Relaxed surfaces of Pr4Ni25 (R-3m)

Miller indices refer to the conventional cell with roughly a = 4.9 Å, c = 54.7 Å. A slab's termination, or an adsorbate's site, needn't be the most stable one. Unless it was free, the lattice is the bulk crystal's, which may come from another functional.

A (0001) slab with C added as an adsorbate (1 C, 25 Ni and 4 Pr atoms, net moment 7.8 μB), relaxed in RPBE with the first 22 atoms held:
30
Lattice="5.0249 0 0 -2.5124 4.3517 0 0 0 32.7178" pbc="T T F"
Ni 0 0 6.534
Ni -1.255 2.176 7.032
Ni 1.255 2.176 7.032
Ni 0 4.351 7.032
Ni 2.512 1.451 9.048
Ni 0 2.901 9.048
Pr 0 0 9.231
Ni 2.512 0 11.079
Ni -1.256 2.176 11.079
Ni 1.256 2.176 11.079
Pr 0 0 13.119
Ni 2.512 1.451 13.094
Ni 0 2.901 13.094
Ni 2.512 0 15.109
Ni -1.256 2.176 15.109
Ni 1.256 2.176 15.109
Pr 0 0 17.099
Ni 2.512 1.451 17.124
Ni 0 2.901 17.124
Ni 2.512 0 19.138
Ni -1.256 2.176 19.138
Ni 1.256 2.176 19.138
Pr 0.004 0 21.074
Ni 2.423 1.408 21.15
Ni 0.081 2.958 21.154
Ni 3.697 2.272 23.018
Ni 1.102 1.854 23.268
Ni 0.378 4.313 23.296
C 4.509 0.875 23.705
Ni -2.036 3.959 24.333

A (0001) slab (25 Ni and 4 Pr atoms, net moment 10 μB), relaxed in RPBE with the first 22 atoms held:
29
Lattice="5.0249 0 0 -2.5124 4.3517 0 0 0 32.7178" pbc="T T F"
Ni 0 0 6.534
Ni -1.255 2.176 7.032
Ni 1.255 2.176 7.032
Ni 0 4.351 7.032
Ni 2.512 1.451 9.048
Ni 0 2.901 9.048
Pr 0 0 9.231
Ni 2.512 0 11.079
Ni -1.256 2.176 11.079
Ni 1.256 2.176 11.079
Pr 0 0 13.119
Ni 2.512 1.451 13.094
Ni 0 2.901 13.094
Ni 2.512 0 15.109
Ni -1.256 2.176 15.109
Ni 1.256 2.176 15.109
Pr 0 0 17.099
Ni 2.512 1.451 17.124
Ni 0 2.901 17.124
Ni 2.512 0 19.138
Ni -1.256 2.176 19.138
Ni 1.256 2.176 19.138
Pr -2.505 4.345 20.992
Ni 2.521 1.443 21.172
Ni 0.007 2.894 21.172
Ni -1.238 2.156 23.184
Ni 1.273 2.158 23.183
Ni 0.019 4.335 23.183
Ni -2.491 4.331 23.688

A (0001) slab with O added as an adsorbate (25 Ni, 1 O and 4 Pr atoms, net moment 9.9 μB), relaxed in RPBE with the first 22 atoms held:
30
Lattice="5.0249 0 0 -2.5124 4.3517 0 0 0 32.7178" pbc="T T F"
Ni 0 0 6.534
Ni -1.255 2.176 7.032
Ni 1.255 2.176 7.032
Ni 0 4.351 7.032
Ni 2.512 1.451 9.048
Ni 0 2.901 9.048
Pr 0 0 9.231
Ni 2.512 0 11.079
Ni -1.256 2.176 11.079
Ni 1.256 2.176 11.079
Pr 0 0 13.119
Ni 2.512 1.451 13.094
Ni 0 2.901 13.094
Ni 2.512 0 15.109
Ni -1.256 2.176 15.109
Ni 1.256 2.176 15.109
Pr 0 0 17.099
Ni 2.512 1.451 17.124
Ni 0 2.901 17.124
Ni 2.512 0 19.138
Ni -1.256 2.176 19.138
Ni 1.256 2.176 19.138
Pr 2.508 4.349 20.998
Ni 2.494 1.44 21.147
Ni 0.031 2.919 21.171
Ni 3.736 2.157 23.112
Ni 1.207 2.192 23.27
Ni -0.011 4.302 23.27
Ni 2.401 4.287 23.782
O 1.356 0.783 24.45

A (0001) slab with O added as an adsorbate (25 Ni, 1 O and 4 Pr atoms, net moment 9.6 μB), relaxed in RPBE with the first 22 atoms held:
30
Lattice="5.0249 0 0 -2.5124 4.3517 0 0 0 32.7178" pbc="T T F"
Ni 0 0 6.534
Ni -1.255 2.176 7.032
Ni 1.255 2.176 7.032
Ni 0 4.351 7.032
Ni 2.512 1.451 9.048
Ni 0 2.901 9.048
Pr 0 0 9.231
Ni 2.512 0 11.079
Ni -1.256 2.176 11.079
Ni 1.256 2.176 11.079
Pr 0 0 13.119
Ni 2.512 1.451 13.094
Ni 0 2.901 13.094
Ni 2.512 0 15.109
Ni -1.256 2.176 15.109
Ni 1.256 2.176 15.109
Pr 0 0 17.099
Ni 2.512 1.451 17.124
Ni 0 2.901 17.124
Ni 2.512 0 19.138
Ni -1.256 2.176 19.138
Ni 1.256 2.176 19.138
Pr 0 0 21.036
Ni 0 2.901 21.126
Ni 2.512 1.451 21.181
Ni 2.512 0.041 23.245
Ni 1.292 2.155 23.245
Ni 3.733 2.155 23.245
Ni 0 0 23.745
O 0 2.901 24.34
